Relaxed structures from a DFT study of an O vacancy in a stack of monoclinic HfO2(010) between W(110) electrodes

They can include metastable forms and reference structures, such as a clean host or a free molecule. Learned potentials proposed many of the starting structures, and made any amorphous part.

A periodic cell (Hf56O111W75), relaxed in HSE06:
242
Lattice="10.59 0 0 -1.6816 10.0883 0 0.0803 -0.7164 30.0287" pbc="T T T"
W 0.311 0.721 0.018
W 5.848 4.898 0.042
W 1.018 8.876 0.027
W 5.621 2.258 0.127
W 0.829 6.168 0.085
W 6.245 7.556 0.051
W 3.297 4.246 0.194
W 8.68 5.496 0.234
W 3.406 6.887 0.157
W 4.189 0.469 2.211
W 6.916 1.144 2.174
W 9.625 1.818 2.186
W 1.742 2.482 2.234
W -0.701 4.494 2.247
W 7.448 6.553 2.238
W 4.986 8.559 2.21
W 7.711 9.222 2.212
W -0.19 9.882 2.2
W 4.45 3.165 2.263
W 7.163 3.838 2.279
W 1.997 5.165 2.279
W 4.756 5.857 2.297
W -0.43 7.214 2.281
W 2.269 7.879 2.273
W 8.159 0.142 4.433
W 8.409 2.825 4.446
W 3.755 9.564 4.45
W 0.27 0.821 4.455
W 2.98 1.481 4.455
W 5.7 2.151 4.468
W 0.532 3.494 4.489
W 3.237 4.175 4.514
W 5.958 4.851 4.471
W 8.675 5.514 4.495
W 0.783 6.204 4.488
W 3.496 6.874 4.491
W 6.226 7.547 4.453
W 8.924 8.215 4.46
W 1.028 8.9 4.477
W 4.205 0.488 6.682
W 6.922 1.146 6.652
W 9.655 1.795 6.678
W 4.468 3.166 6.718
W 7.199 3.832 6.72
W -0.664 4.526 6.714
W 1.998 5.167 6.735
W 4.747 5.871 6.686
W 7.47 6.524 6.692
W -0.449 7.176 6.733
W 2.283 7.873 6.703
W 5.007 8.575 6.663
W 7.691 9.206 6.67
W -0.179 9.883 6.688
W 1.743 2.498 6.763
W 8.443 2.851 8.745
W 3.454 6.888 8.771
W 6.217 7.522 8.821
W 3.781 9.602 8.837
W 0.148 0.75 8.87
W 3.283 4.227 8.855
W 5.98 4.869 8.887
W 0.943 8.932 8.873
W 8.127 0.137 8.959
W 3.042 1.494 8.954
W 5.695 2.097 8.965
W 0.751 6.233 8.96
W 8.917 8.171 8.978
W 0.576 3.502 9.097
W 8.648 5.449 9.09
O 2.334 3.052 10.275
O 0.12 1.883 10.521
O 2.659 0.137 10.625
O 4.564 4.797 10.558
O 5.696 7.412 10.783
O 3.714 9.076 10.818
O 8.075 -0.053 10.907
O 5.897 2.496 11.042
Hf 7.407 8.387 11.44
Hf 7.771 3.496 11.53
Hf 3.954 2.96 11.61
Hf 1.929 8.607 11.573
Hf 6.342 0.538 11.843
Hf 0.022 5.707 11.913
Hf 0.976 0.735 11.952
Hf 5.398 5.934 12.076
O 1.707 6.833 12.493
O 7.892 1.834 12.634
O 2.598 1.809 12.665
O 9.169 4.402 12.843
O 7.06 6.894 12.812
O 8.481 9.493 12.899
O 3.947 4.444 13.044
O 6.56 4.432 13.021
O 1.154 4.512 13.113
O 0.521 9.392 13.088
O 3.118 9.564 13.102
O 5.092 1.955 13.249
O 5.743 9.465 13.236
O -0.881 6.882 13.305
O 0.011 1.796 13.415
O 4.301 6.937 13.377
Hf 8.862 0.731 14.078
Hf 2.629 5.784 14.053
Hf 8.062 5.76 14.117
Hf 3.54 0.742 14.152
Hf 0.036 3.492 14.524
Hf -0.806 8.552 14.536
Hf 5.295 3.542 14.604
Hf 4.453 8.605 14.592
O 8.867 2.471 15.18
O 2.682 7.518 15.195
O 8.099 7.484 15.243
O 3.614 2.47 15.274
O 2.276 -0.147 15.604
O 10.239 -0.148 15.615
O 1.468 4.898 15.608
O 6.751 4.89 15.562
O 9.414 4.896 15.619
O 4.927 -0.125 15.706
O 7.605 -0.12 15.661
O 4.095 4.925 15.663
O 6.247 2.434 15.997
O 0.945 2.465 16.021
O 0.107 7.493 16.01
O 5.402 7.503 16.017
Hf 2.662 3.531 16.727
Hf 7.964 3.498 16.691
Hf 1.821 8.553 16.721
Hf 7.136 8.561 16.693
Hf 0.922 0.733 17.134
Hf 0.091 5.768 17.13
Hf 5.373 5.794 17.148
Hf 6.237 0.723 17.163
O 2.64 1.782 17.815
O 7.953 1.79 17.813
O 1.81 6.83 17.827
O 7.103 6.829 17.811
O 3.941 4.407 18.193
O 6.586 4.381 18.21
O 9.243 4.393 18.154
O 3.117 9.426 18.208
O 8.413 9.436 18.157
O 1.296 4.394 18.264
O 0.461 9.434 18.25
O 5.768 9.427 18.268
O 0.007 1.784 18.62
O 5.299 1.79 18.623
O -0.826 6.82 18.613
O 4.463 6.832 18.639
Hf 3.576 0.746 19.301
Hf 8.875 0.725 19.301
Hf 2.73 5.788 19.319
Hf 8.026 5.766 19.278
Hf 0.017 3.508 19.734
Hf 5.307 3.521 19.726
Hf -0.799 8.54 19.732
Hf 4.491 8.569 19.753
O 3.578 2.476 20.396
O 8.873 2.465 20.385
O 8.076 7.479 20.41
O 2.787 7.495 20.457
O 6.735 4.888 20.706
O 2.31 -0.154 20.765
O 7.595 -0.155 20.762
O 10.251 -0.153 20.825
O 1.452 4.91 20.78
O 4.946 -0.139 20.868
O 4.087 4.886 20.878
O 9.391 4.886 20.862
O 0.945 2.468 21.206
O 6.222 2.453 21.204
O 0.147 7.496 21.206
O 5.452 7.488 21.214
Hf 2.651 3.519 21.914
Hf 7.928 3.525 21.866
Hf 7.143 8.531 21.877
Hf 1.841 8.577 21.913
Hf 0.947 0.727 22.307
Hf 6.205 0.759 22.348
Hf 0.091 5.768 22.332
Hf 5.331 5.803 22.331
O 2.677 1.783 22.962
O 7.947 1.781 22.967
O 1.804 6.878 23.099
O 6.525 4.421 23.305
O 5.773 9.366 23.318
O 8.45 9.394 23.346
O 1.265 4.392 23.444
O 9.184 4.374 23.411
O 0.474 9.445 23.418
O 3.129 9.454 23.393
O 3.877 4.421 23.463
O 0.043 1.778 23.781
O -0.811 6.81 23.788
O 4.444 6.837 23.84
O 5.317 1.851 23.864
Hf 7.93 5.833 24.306
Hf 8.868 0.665 24.373
Hf 3.558 0.787 24.527
Hf 2.692 5.787 24.537
Hf 4.529 8.629 24.901
Hf -0.087 3.47 24.954
Hf 5.247 3.578 24.978
Hf -0.712 8.57 24.951
O 8.165 7.453 25.441
O 9.02 2.22 25.646
O 7.404 0.049 25.659
O 3.478 2.515 25.654
O 6.696 4.93 25.683
O 2.383 -0.172 25.911
O 4.932 -0.079 25.949
O 1.308 4.924 25.934
O 3.036 7.37 25.961
O 10.179 -0.299 26.118
O 3.948 4.918 26.248
O 9.233 4.7 26.321
O 5.712 7.559 26.307
O 0.427 7.517 26.359
O 0.83 2.43 26.499
O 6.125 2.63 26.582
Hf 2.454 3.57 27.1
Hf 1.93 8.807 27.122
Hf 7.417 8.236 27.169
Hf 7.472 4.016 27.342
Hf 6.394 0.728 27.397
Hf 9.958 1.3 27.43
Hf -0.139 5.895 27.43
Hf 4.505 6.524 27.539
O 8.836 7.037 27.906
O 3.977 8.7 27.909
O 8.219 -0.203 27.96
O 8.22 2.181 27.955
O 6.182 5.413 28.275
O 0.764 4.273 28.393
O 4.577 0.877 28.491
O 2.423 2.39 28.799
W 8.23 -0.606 29.946
W 3.08 0.728 29.917
W 9.011 7.425 29.884
W 3.784 8.703 29.892
W 8.449 2.228 29.977
W 0.615 2.733 29.97

A periodic cell (Hf56O111W75), relaxed in HSE06:
242
Lattice="10.59 0 0 -1.6816 10.0883 0 0.0803 -0.7164 30.0287" pbc="T T T"
W 5.788 4.87 0.017
W 6.159 7.529 0.03
W 5.585 2.232 0.122
W 8.562 5.512 0.141
W 0.805 6.134 0.094
W 3.365 6.853 0.108
W 3.246 4.205 0.198
W 4.145 0.441 2.194
W 6.873 1.121 2.172
W 9.586 1.797 2.174
W 1.693 2.452 2.211
W -0.744 4.471 2.228
W 7.396 6.509 2.234
W -0.489 7.175 2.245
W 4.933 8.533 2.2
W 7.662 9.193 2.192
W -0.225 9.861 2.187
W 4.412 3.139 2.259
W 7.133 3.821 2.255
W 1.948 5.141 2.274
W 4.709 5.833 2.288
W 2.23 7.854 2.253
W 8.118 0.12 4.419
W 0.232 0.796 4.438
W 2.941 1.46 4.447
W 8.37 2.804 4.434
W 6.181 7.526 4.442
W 8.886 8.191 4.443
W 3.713 9.541 4.439
W 5.662 2.132 4.457
W 0.484 3.47 4.471
W 3.197 4.15 4.501
W 5.916 4.828 4.46
W 8.634 5.495 4.474
W 0.746 6.185 4.48
W 3.454 6.852 4.477
W 0.985 8.87 4.453
W 6.882 1.131 6.641
W 4.167 0.468 6.672
W 9.617 1.778 6.659
W 4.43 3.148 6.706
W 7.167 3.82 6.708
W -0.698 4.507 6.697
W 1.958 5.147 6.717
W 4.71 5.854 6.67
W 7.432 6.509 6.679
W -0.489 7.159 6.722
W 2.247 7.859 6.693
W 4.968 8.559 6.654
W 7.652 9.188 6.652
W -0.213 9.866 6.679
W 1.712 2.479 6.75
W 8.42 2.839 8.726
W 0.115 0.743 8.845
W 3.257 4.214 8.841
W 3.417 6.871 8.754
W 6.179 7.51 8.81
W 3.749 9.584 8.838
W 8.1 0.129 8.938
W 3.012 1.481 8.945
W 5.945 4.861 8.874
W 0.719 6.211 8.945
W 0.913 8.919 8.873
W 5.666 2.086 8.953
W 8.884 8.167 8.959
W 0.537 3.492 9.084
W 8.619 5.439 9.103
O 2.309 3.041 10.264
O 0.091 1.883 10.514
O 2.634 0.136 10.627
O 4.517 4.824 10.557
O 5.695 7.438 10.787
O 3.72 9.09 10.829
O 8.077 -0.033 10.896
O 5.899 2.537 11.029
Hf 7.405 8.407 11.419
Hf 7.781 3.539 11.501
Hf 3.947 2.984 11.574
Hf 1.933 8.626 11.552
Hf 6.348 0.575 11.809
Hf 0.974 0.755 11.925
Hf 0.016 5.734 11.889
Hf 5.404 5.949 12.053
O 1.707 6.86 12.492
O 7.899 1.869 12.62
O 2.597 1.833 12.654
O 7.05 6.935 12.822
O 9.183 4.425 12.853
O 8.484 9.52 12.894
O 3.951 4.465 13.049
O 6.572 4.463 13.016
O 1.161 4.541 13.104
O 0.529 9.419 13.096
O 3.123 9.589 13.107
O 5.095 1.986 13.239
O 5.744 9.506 13.232
O -0.879 6.915 13.3
O 0.022 1.824 13.412
O 4.309 6.958 13.372
Hf 8.866 0.773 14.047
Hf 2.632 5.815 14.026
Hf 3.544 0.777 14.123
Hf 8.069 5.799 14.088
Hf 0.043 3.523 14.501
Hf -0.798 8.588 14.519
Hf 5.3 3.576 14.578
Hf 4.463 8.633 14.566
O 8.874 2.512 15.166
O 2.699 7.541 15.2
O 3.625 2.502 15.268
O 8.117 7.515 15.251
O 6.758 4.941 15.548
O 2.296 -0.108 15.611
O 10.26 -0.111 15.615
O 1.48 4.939 15.61
O 9.425 4.934 15.624
O 4.945 -0.098 15.714
O 7.626 -0.078 15.659
O 4.11 4.952 15.676
O 0.966 2.505 16.021
O 6.26 2.477 15.989
O 0.129 7.533 16.01
O 5.422 7.549 16.018
Hf 2.683 3.566 16.709
Hf 7.981 3.565 16.657
Hf 1.845 8.59 16.703
Hf 7.163 8.606 16.674
Hf 0.957 0.769 17.115
Hf 6.265 0.76 17.128
Hf 0.111 5.806 17.112
Hf 5.39 5.835 17.129
O 2.686 1.817 17.813
O 7.982 1.851 17.776
O 1.824 6.883 17.849
O 7.115 6.89 17.835
O 3.959 4.448 18.208
O 6.602 4.418 18.166
O 9.26 4.45 18.166
O 3.152 9.448 18.226
O 8.441 9.493 18.156
O 1.317 4.443 18.267
O 0.492 9.476 18.261
O 5.798 9.485 18.269
O 0.042 1.857 18.611
O -0.81 6.874 18.61
O 5.369 1.803 18.655
O 4.488 6.874 18.653
Hf 8.911 0.832 19.227
Hf 3.611 0.778 19.298
Hf 2.746 5.829 19.307
Hf 8.044 5.821 19.264
Hf 0.054 3.57 19.742
Hf 5.34 3.551 19.694
Hf -0.744 8.564 19.73
Hf 4.515 8.621 19.737
O 3.615 2.502 20.387
O 8.885 2.553 20.378
O 2.883 7.507 20.52
O 8.135 7.521 20.49
O 6.736 4.914 20.622
O 7.637 -0.027 20.73
O 2.365 -0.137 20.777
O 10.29 -0.06 20.786
O 1.485 4.941 20.787
O 5.007 -0.097 20.89
O 4.092 4.907 20.873
O 9.424 4.955 20.895
O 0.983 2.5 21.217
O 0.23 7.513 21.189
O 5.582 7.549 21.243
O 6.209 2.599 21.327
Hf 7.187 8.798 21.749
Hf 2.697 3.531 21.923
Hf 7.993 3.622 21.87
Hf 1.896 8.607 21.938
Hf 1.015 0.743 22.305
Hf 5.272 5.841 22.255
Hf 6.218 0.854 22.405
Hf 0.159 5.803 22.36
O 2.736 1.796 22.964
O 7.978 1.856 22.986
O 6.989 5.264 23.073
O 1.816 6.918 23.156
O 5.823 9.386 23.291
O 8.453 9.361 23.298
O 9.366 4.294 23.447
O 1.393 4.411 23.44
O 0.511 9.458 23.441
O 3.168 9.516 23.41
O 4.035 4.448 23.463
O -0.9 6.881 23.706
O 0.132 1.707 23.806
O 4.493 6.909 23.778
O 5.326 1.923 23.919
Hf 8.897 0.656 24.404
Hf 3.557 0.767 24.567
Hf 8.282 5.621 24.646
Hf 2.764 5.796 24.569
Hf 4.562 8.655 24.94
Hf 0.06 3.377 24.988
Hf -0.669 8.593 25.031
Hf 5.14 3.489 25.202
O 7.356 0.145 25.619
O 9.09 2.195 25.644
O 6.729 4.763 25.621
O 3.419 2.496 25.729
O 2.367 -0.158 25.938
O 1.345 4.925 25.923
O 8.563 7.2 25.882
O 3.11 7.387 25.938
O 10.123 -0.38 26.021
O 4.924 -0.061 25.955
O 9.315 4.641 26.166
O 3.943 4.921 26.262
O 5.846 7.567 26.265
O 0.523 7.529 26.369
O 0.855 2.382 26.573
O 6.076 2.604 26.721
Hf 2.407 3.626 27.211
Hf 1.968 8.848 27.197
Hf 9.94 1.189 27.444
Hf 7.503 3.99 27.424
Hf 7.488 8.036 27.423
Hf 6.427 0.677 27.464
Hf -0.154 5.972 27.474
Hf 4.537 6.57 27.542
O 8.263 -0.328 27.911
O 8.208 2.107 27.934
O 4.01 8.699 27.877
O 6.03 5.238 28.226
O 8.536 6.012 28.233
O 0.675 4.288 28.355
O 4.537 0.802 28.481
O 2.366 2.353 28.817
W 3.042 0.685 29.925
W 3.747 8.68 29.908
W 8.196 -0.616 29.973
W 0.351 -0.029 29.982
W 8.411 2.175 29.97
W 0.555 2.703 29.978
W 8.989 7.423 29.987
W 1.06 8.125 29.987

A periodic cell (Hf56O111W75), relaxed in HSE06:
242
Lattice="10.59 0 0 -1.6816 10.0883 0 0.0803 -0.7164 30.0287" pbc="T T T"
W 5.796 4.927 0.01
W 5.594 2.287 0.111
W 8.557 5.576 0.134
W 0.808 6.19 0.084
W 3.37 6.907 0.126
W 6.163 7.581 0.057
W 3.252 4.268 0.183
W 4.146 0.497 2.193
W 6.873 1.174 2.159
W 9.584 1.852 2.163
W 1.695 2.507 2.208
W 4.409 3.193 2.244
W 7.132 3.874 2.246
W -0.749 4.527 2.205
W 7.396 6.567 2.225
W -0.491 7.234 2.248
W 4.935 8.587 2.198
W 7.666 9.252 2.2
W -0.226 9.92 2.193
W 1.946 5.195 2.264
W 4.705 5.883 2.285
W 2.225 7.909 2.254
W 8.114 0.17 4.412
W 0.226 0.849 4.44
W 2.934 1.512 4.442
W 5.657 2.179 4.442
W 8.365 2.854 4.423
W 5.913 4.876 4.447
W 6.176 7.576 4.436
W 8.878 8.241 4.444
W 3.708 9.591 4.432
W 0.477 3.522 4.462
W 3.188 4.196 4.494
W 8.628 5.545 4.466
W 0.735 6.229 4.473
W 3.447 6.899 4.469
W 0.979 8.922 4.456
W 6.872 1.176 6.628
W 4.968 8.596 6.64
W 4.158 0.508 6.66
W 9.607 1.826 6.655
W 4.414 3.196 6.692
W 7.152 3.864 6.685
W -0.71 4.553 6.696
W 1.943 5.187 6.711
W 4.7 5.893 6.66
W 7.421 6.551 6.681
W -0.5 7.204 6.715
W 2.227 7.9 6.674
W 7.639 9.229 6.66
W -0.23 9.909 6.681
W 1.695 2.522 6.751
W 8.392 2.887 8.714
W 3.402 6.908 8.721
W 3.245 4.25 8.848
W 6.136 7.544 8.841
W 3.715 9.598 8.795
W 8.08 0.182 8.928
W 0.087 0.778 8.86
W 2.99 1.521 8.918
W 5.677 2.145 8.899
W 5.933 4.891 8.864
W 0.903 8.951 8.871
W 0.689 6.247 8.958
W 8.854 8.21 8.96
W 0.528 3.518 9.101
W 8.598 5.489 9.057
O 2.321 3.06 10.273
O 0.11 1.896 10.541
O 2.638 0.15 10.612
O 4.548 4.774 10.557
O 5.592 7.51 10.828
O 3.636 9.433 10.812
O 7.99 0.035 10.885
O 5.89 2.389 11.014
Hf 7.336 8.472 11.431
Hf 7.792 3.469 11.515
Hf 3.967 2.944 11.583
Hf 1.948 8.649 11.557
Hf 0.992 0.741 11.935
Hf 0.098 5.726 11.914
Hf 6.354 0.556 12.048
Hf 5.43 5.929 12.031
O 1.788 6.849 12.492
O 2.644 1.79 12.664
O 7.921 1.855 12.708
O 7.126 6.874 12.728
O 9.2 4.414 12.788
O 8.505 9.504 12.885
O 3.985 4.422 13.04
O 6.587 4.418 12.995
O 1.199 4.519 13.116
O 0.555 9.385 13.078
O 3.16 9.51 13.175
O 5.135 1.932 13.276
O -0.822 6.872 13.316
O 5.817 9.432 13.272
O 0.06 1.798 13.433
O 4.383 6.903 13.415
Hf 8.932 0.73 14.118
Hf 2.683 5.778 14.053
Hf 8.095 5.762 14.08
Hf 3.566 0.732 14.174
Hf 0.084 3.497 14.536
Hf -0.768 8.54 14.531
Hf 5.332 3.55 14.603
Hf 4.492 8.567 14.636
O 8.932 2.464 15.211
O 2.732 7.493 15.224
O 8.114 7.489 15.211
O 3.652 2.464 15.279
O 6.791 4.885 15.545
O 2.312 -0.157 15.606
O 10.283 -0.158 15.624
O 1.51 4.89 15.61
O 9.449 4.9 15.603
O 4.962 -0.139 15.733
O 7.645 -0.13 15.68
O 4.136 4.914 15.674
O 6.286 2.428 15.995
O 0.989 2.459 16.026
O 0.137 7.489 16.014
O 5.442 7.49 16.052
Hf 2.701 3.523 16.736
Hf 7.998 3.496 16.691
Hf 1.856 8.545 16.739
Hf 7.177 8.546 16.705
Hf 0.958 0.728 17.147
Hf 0.124 5.761 17.132
Hf 6.274 0.721 17.176
Hf 5.409 5.777 17.167
O 2.676 1.772 17.822
O 7.986 1.787 17.823
O 1.84 6.821 17.837
O 7.149 6.811 17.814
O 9.279 4.385 18.15
O 3.975 4.397 18.204
O 6.621 4.369 18.216
O 3.151 9.413 18.226
O 8.447 9.425 18.165
O 1.33 4.385 18.267
O 0.494 9.424 18.254
O 5.803 9.417 18.277
O 0.039 1.773 18.626
O 5.33 1.784 18.631
O -0.792 6.809 18.616
O 4.5 6.819 18.651
Hf 3.61 0.735 19.314
Hf 8.904 0.713 19.312
Hf 2.763 5.778 19.332
Hf 8.064 5.75 19.289
Hf 0.05 3.497 19.741
Hf 5.337 3.513 19.739
Hf -0.768 8.526 19.739
Hf 4.524 8.559 19.767
O 3.609 2.466 20.404
O 8.904 2.455 20.39
O 8.109 7.462 20.419
O 2.82 7.483 20.47
O 6.767 4.875 20.715
O 2.339 -0.169 20.767
O 7.625 -0.172 20.77
O 10.279 -0.171 20.839
O 1.48 4.899 20.785
O 4.975 -0.149 20.879
O 4.118 4.877 20.888
O 9.422 4.874 20.865
O 6.249 2.44 21.211
O 0.975 2.452 21.205
O 0.18 7.48 21.204
O 5.482 7.467 21.223
Hf 2.676 3.509 21.919
Hf 7.955 3.509 21.873
Hf 7.169 8.505 21.891
Hf 1.865 8.566 21.923
Hf 0.973 0.708 22.311
Hf 0.114 5.76 22.342
Hf 6.226 0.75 22.364
Hf 5.36 5.792 22.356
O 2.695 1.772 22.964
O 7.969 1.763 22.97
O 1.817 6.87 23.111
O 6.562 4.41 23.319
O 5.792 9.339 23.321
O 1.289 4.376 23.443
O 9.212 4.362 23.411
O 8.467 9.339 23.373
O 0.496 9.431 23.421
O 3.151 9.445 23.404
O 3.901 4.414 23.463
O 0.055 1.74 23.771
O -0.813 6.822 23.77
O 5.322 1.849 23.862
O 4.463 6.829 23.855
Hf 7.984 5.794 24.346
Hf 8.877 0.626 24.375
Hf 3.568 0.774 24.53
Hf 2.713 5.772 24.543
Hf 4.543 8.63 24.918
Hf -0.062 3.428 24.96
Hf 5.257 3.57 24.988
Hf -0.708 8.56 24.976
O 7.355 0.107 25.624
O 9.051 2.166 25.643
O 3.482 2.508 25.654
O 6.692 4.944 25.692
O 8.363 7.271 25.675
O 2.372 -0.187 25.908
O 1.312 4.911 25.928
O 4.92 -0.077 25.954
O 3.043 7.372 25.961
O 10.135 -0.385 26.107
O 3.948 4.916 26.235
O 9.26 4.626 26.261
O 5.777 7.597 26.333
O 0.413 7.518 26.432
O 0.838 2.397 26.51
O 6.132 2.642 26.588
Hf 2.451 3.56 27.093
Hf 1.934 8.822 27.142
Hf 7.478 4.036 27.342
Hf 7.49 8.093 27.313
Hf 6.409 0.722 27.395
Hf 9.927 1.234 27.413
Hf -0.156 5.87 27.421
Hf 4.497 6.546 27.52
O 8.234 -0.274 27.918
O 8.202 2.16 27.933
O 3.976 8.716 27.895
O 8.596 6.392 28.171
O 6.086 5.364 28.252
O 0.739 4.28 28.38
O 4.564 0.878 28.486
O 2.392 2.402 28.796
W 8.198 -0.579 29.937
W 3.049 0.743 29.909
W 3.749 8.733 29.882
W 0.352 0.035 30.008
W 8.408 2.241 29.952
W 0.573 2.761 29.956
W 8.994 7.492 29.995
W 1.057 8.184 30.023

A periodic cell (Hf56O111W75, net moment 1 μB), relaxed in HSE06:
242
Lattice="10.59 0 0 -1.6816 10.0883 0 0.0803 -0.7164 30.0287" pbc="T T T"
W 0.294 0.714 0.005
W 5.83 4.888 0.049
W 6.228 7.546 0.049
W 1.004 8.866 0.014
W 5.605 2.248 0.123
W 0.808 6.157 0.083
W 3.385 6.879 0.15
W 3.281 4.237 0.195
W 8.668 5.486 0.222
W 4.175 0.459 2.208
W 6.9 1.137 2.174
W 9.611 1.811 2.186
W 1.727 2.473 2.233
W -0.717 4.487 2.247
W 7.433 6.546 2.236
W 4.97 8.552 2.208
W 7.695 9.215 2.208
W -0.205 9.873 2.197
W 4.436 3.156 2.264
W 7.149 3.831 2.278
W 1.98 5.157 2.279
W 4.741 5.852 2.298
W -0.448 7.205 2.275
W 2.255 7.869 2.271
W 8.144 0.136 4.431
W 8.395 2.819 4.446
W 3.74 9.557 4.449
W 0.256 0.813 4.454
W 2.966 1.474 4.454
W 5.686 2.145 4.468
W 0.517 3.487 4.487
W 3.223 4.168 4.513
W 5.943 4.845 4.47
W 8.661 5.508 4.493
W 0.769 6.198 4.487
W 3.481 6.868 4.49
W 6.212 7.54 4.452
W 8.91 8.208 4.458
W 1.013 8.893 4.474
W 4.192 0.482 6.682
W 6.908 1.141 6.652
W 9.642 1.79 6.676
W 4.454 3.16 6.718
W 7.188 3.828 6.72
W -0.676 4.521 6.713
W 1.984 5.161 6.733
W 4.734 5.865 6.684
W 7.456 6.52 6.691
W -0.464 7.171 6.733
W 2.27 7.869 6.702
W 4.994 8.569 6.663
W 7.678 9.2 6.668
W -0.191 9.878 6.687
W 1.732 2.492 6.762
W 8.433 2.846 8.743
W 3.442 6.882 8.768
W 6.203 7.518 8.819
W 3.771 9.596 8.842
W 0.137 0.748 8.864
W 3.273 4.222 8.854
W 5.967 4.866 8.887
W 0.933 8.928 8.875
W 8.118 0.133 8.957
W 3.031 1.488 8.956
W 5.684 2.093 8.967
W 0.742 6.225 8.959
W 8.906 8.169 8.974
W 0.562 3.498 9.097
W 8.637 5.447 9.104
O 2.324 3.047 10.275
O 0.11 1.881 10.523
O 2.651 0.132 10.63
O 4.546 4.802 10.563
O 5.697 7.415 10.788
O 3.719 9.069 10.824
O 8.078 -0.051 10.909
O 5.899 2.51 11.043
Hf 7.405 8.387 11.435
Hf 7.774 3.507 11.518
Hf 3.95 2.963 11.598
Hf 1.931 8.604 11.561
Hf 6.342 0.548 11.829
Hf 0.974 0.733 11.942
Hf 0.015 5.708 11.903
Hf 5.402 5.932 12.071
O 1.702 6.836 12.496
O 7.891 1.841 12.635
O 2.594 1.812 12.663
O 7.054 6.904 12.823
O 9.174 4.4 12.854
O 8.481 9.494 12.902
O 6.565 4.438 13.029
O 3.947 4.443 13.051
O 1.155 4.514 13.109
O 0.522 9.394 13.093
O 3.119 9.565 13.104
O 5.091 1.958 13.247
O 5.742 9.471 13.236
O -0.884 6.884 13.307
O 0.012 1.797 13.416
O 4.301 6.936 13.377
Hf 2.627 5.789 14.04
Hf 3.539 0.746 14.138
Hf 8.86 0.738 14.065
Hf 8.063 5.764 14.108
Hf 0.037 3.495 14.512
Hf -0.806 8.557 14.529
Hf 5.294 3.547 14.596
Hf 4.455 8.607 14.581
O 8.869 2.476 15.18
O 2.686 7.518 15.198
O 3.617 2.473 15.273
O 8.104 7.485 15.251
O 2.282 -0.141 15.607
O 10.244 -0.144 15.617
O 1.471 4.905 15.608
O 6.753 4.9 15.569
O 9.416 4.9 15.624
O 4.932 -0.124 15.709
O 7.61 -0.114 15.663
O 4.1 4.925 15.674
O 6.249 2.444 16
O 0.953 2.471 16.02
O 0.112 7.5 16.012
O 5.407 7.509 16.02
Hf 2.669 3.535 16.718
Hf 7.971 3.512 16.678
Hf 1.828 8.559 16.712
Hf 7.144 8.566 16.685
Hf 0.934 0.736 17.123
Hf 6.244 0.727 17.149
Hf 0.095 5.774 17.12
Hf 5.381 5.799 17.144
O 2.655 1.786 17.814
O 7.96 1.802 17.8
O 1.812 6.84 17.833
O 7.106 6.843 17.828
O 3.947 4.412 18.203
O 6.595 4.39 18.221
O 9.247 4.405 18.16
O 3.127 9.428 18.213
O 8.421 9.444 18.158
O 1.301 4.403 18.262
O 0.47 9.439 18.254
O 5.775 9.439 18.271
O 0.018 1.799 18.614
O 5.321 1.79 18.636
O -0.824 6.829 18.616
O 4.469 6.837 18.645
Hf 3.586 0.749 19.297
Hf 8.886 0.754 19.266
Hf 2.731 5.795 19.308
Hf 8.033 5.777 19.28
Hf 0.027 3.521 19.732
Hf 5.319 3.521 19.718
Hf -0.782 8.54 19.73
Hf 4.496 8.573 19.749
O 3.588 2.483 20.389
O 8.875 2.483 20.376
O 2.81 7.495 20.467
O 8.097 7.48 20.455
O 6.74 4.913 20.723
O 2.323 -0.153 20.765
O 7.609 -0.122 20.751
O 10.256 -0.132 20.809
O 1.466 4.909 20.777
O 4.966 -0.133 20.875
O 4.093 4.891 20.888
O 9.4 4.899 20.874
O 0.95 2.472 21.211
O 6.222 2.489 21.238
O 0.168 7.496 21.207
O 5.491 7.496 21.227
Hf 7.15 8.644 21.822
Hf 2.662 3.513 21.915
Hf 7.957 3.534 21.871
Hf 1.858 8.581 21.918
Hf 0.968 0.724 22.302
Hf 0.121 5.768 22.339
Hf 5.313 5.78 22.303
Hf 6.206 0.781 22.369
O 2.699 1.775 22.954
O 7.966 1.785 22.968
O 1.832 6.878 23.098
O 6.625 4.558 23.319
O 5.786 9.365 23.312
O 8.453 9.391 23.32
O 9.257 4.324 23.406
O 1.313 4.387 23.442
O 0.482 9.436 23.417
O 3.137 9.472 23.396
O 3.921 4.425 23.451
O 0.087 1.747 23.798
O -0.79 6.787 23.798
O 4.484 6.842 23.826
O 5.327 1.876 23.876
Hf 8.88 0.666 24.398
Hf 3.557 0.781 24.544
Hf 8.067 5.672 24.514
Hf 2.713 5.786 24.549
Hf -0.712 8.564 24.949
Hf 4.529 8.63 24.911
Hf -0.025 3.43 24.954
Hf 5.219 3.567 25.032
O 8.14 7.451 25.405
O 7.39 0.068 25.648
O 9.034 2.242 25.636
O 3.467 2.523 25.659
O 6.654 4.907 25.747
O 2.371 -0.172 25.908
O 4.921 -0.077 25.949
O 1.312 4.919 25.933
O 3.031 7.375 25.941
O 10.166 -0.303 26.093
O 9.194 4.788 26.176
O 3.941 4.921 26.249
O 5.705 7.564 26.303
O 0.415 7.518 26.36
O 0.837 2.415 26.52
O 6.1 2.616 26.615
Hf 2.445 3.584 27.137
Hf 1.919 8.809 27.139
Hf 7.413 8.23 27.167
Hf 6.382 0.709 27.419
Hf 7.444 3.995 27.409
Hf -0.145 5.904 27.45
Hf 9.956 1.275 27.463
Hf 4.499 6.537 27.558
O 8.815 7.014 27.888
O 3.964 8.697 27.9
O 8.212 -0.216 27.951
O 8.214 2.164 27.951
O 6.157 5.408 28.29
O 0.73 4.252 28.376
O 4.552 0.868 28.481
O 2.404 2.377 28.806
W 8.215 -0.614 29.946
W 3.064 0.717 29.922
W 8.998 7.42 29.883
W 3.768 8.693 29.899
W 8.435 2.212 29.982
W 0.597 2.723 29.971
